Relaxed structures: LaGaO3/KTa0.5Nb0.5O3 on GdScO3(001)

Each layer is strained to the substrate's lattice, and an alloy is one ordered cell. In a superlattice, the layers' middles were held while the interfaces relaxed.

Bulk LaGaO3, strained in its (001) plane, started from a⁻a⁻c⁻ tilts (LaGaO3), relaxed in r2SCAN:
{"group": "C2/c", "cell": {"a": 9.484, "b": 5.601, "c": 5.601, "beta": 126.2}, "sites": [["Ga", "4d", 0.25, 0.25, 0.5], ["La", "4e", 0, 0.256, 0.75], ["O", "4e", 0, 0.1742, 0.25], ["O", "8f", 0.2096, 0.4998, 0.2094]]}

A superlattice of the two layers (13 Ga, 11 K, 13 La, 5 Nb, 72 O and 6 Ta atoms), relaxed in r2SCAN:
120
Lattice="5.601 0 0 0 5.601 0 0.0005 0 46.9702" pbc="T T T"
O 4.243 1.442 0.032
O 4.184 4.251 0.015
Ta 5.563 0.026 0.099
Ga 2.809 2.831 0.063
O 0.092 0.005 2.002
K 2.804 0.017 2.004
O 2.725 2.815 2.023
K 5.593 2.819 2.007
Ta 2.798 2.811 3.946
O 1.391 1.404 4.038
O 4.205 1.402 3.982
O 1.393 4.215 4.042
O 4.205 4.216 3.985
Nb 0.009 0.01 4.066
K 2.803 0.005 6.013
O 5.587 0.005 6.019
O 2.811 2.804 6.016
K 5.599 2.805 6.013
Ta 0 0 8.011
O 1.4 1.4 8.011
O 4.201 1.4 8.011
Nb 2.801 2.8 8.011
O 1.4 4.201 8.011
O 4.201 4.201 8.011
O 0 0 10.011
K 2.801 0 10.014
K 0 2.801 10.014
O 2.801 2.801 10.017
Nb 0 0 12.016
O 1.401 1.401 12.017
O 4.201 1.4 12.016
Ta 2.801 2.8 12.016
O 1.401 4.201 12.017
O 4.201 4.2 12.016
O 0 0 14.022
K 2.801 0 14.019
K 0 2.8 14.019
O 2.801 2.8 14.016
O 1.399 1.397 16.005
O 4.201 1.396 16.038
Nb 2.798 2.798 16.017
O 1.4 4.197 16.006
O 4.202 4.196 16.039
Ta 0.006 5.598 16.017
K 0 2.794 18.012
O 2.743 2.79 18.026
O 0.053 5.594 18.02
K 2.802 5.593 18.004
O 4.218 1.395 19.961
Ta 2.812 2.783 20.036
O 4.184 4.216 19.96
Nb 5.586 5.585 20.035
O 1.438 4.215 20.143
O 1.469 1.332 20.156
O 2.963 2.798 21.963
O 5.385 5.582 21.965
K 0.021 2.777 22.11
La 2.823 5.572 22.262
O 1.513 1.292 23.787
O 1.494 4.252 23.79
Ga 2.793 2.771 23.966
Ga 0.038 5.567 23.97
O 4.186 1.341 24.166
O 4.189 4.214 24.173
La 5.585 2.704 25.818
O 0.358 0.051 25.891
O 2.43 2.828 25.887
La 2.796 5.517 25.88
O 4.054 1.246 27.513
O 4.379 4.025 27.494
Ga 5.591 0.01 27.791
Ga 2.816 2.81 27.79
O 1.25 1.561 28.067
O 1.571 4.37 28.066
La 2.77 0.149 29.706
O 3.207 2.736 29.709
La 0.033 2.946 29.688
O 5.198 5.528 29.707
O 1.268 1.538 31.328
O 1.534 4.338 31.328
Ga 0 0 31.623
Ga 2.801 2.8 31.623
O 4.068 1.263 31.917
O 4.334 4.063 31.917
O 0.409 0.067 33.541
La 5.572 2.664 33.541
O 2.393 2.868 33.541
La 2.831 5.464 33.541
O 4.068 1.263 35.165
O 4.334 4.063 35.165
Ga 0 0 35.459
Ga 2.801 2.8 35.459
O 1.268 1.538 35.754
O 1.534 4.338 35.754
La 2.771 0.137 37.378
O 3.209 2.733 37.378
La 0.03 2.937 37.378
O 5.193 5.534 37.378
O 1.27 1.536 39.006
O 1.533 4.335 39.003
Ga 2.803 2.797 39.291
Ga 5.599 5.597 39.286
O 4.07 1.262 39.59
O 4.333 4.062 39.59
O 0.398 0.063 41.198
La 5.574 2.649 41.207
O 2.407 2.872 41.211
La 2.83 5.448 41.207
O 4.03 1.216 42.868
O 4.38 4.02 42.88
Ga 2.779 2.789 43.131
Ga 0.02 5.586 43.099
O 1.218 1.576 43.383
O 1.578 4.384 43.392
La 2.805 0.087 45.044
O 3.122 2.748 45.033
La 5.575 2.866 45.046
O 5.303 5.589 45.016
O 1.407 1.394 46.718
O 1.381 4.219 46.707
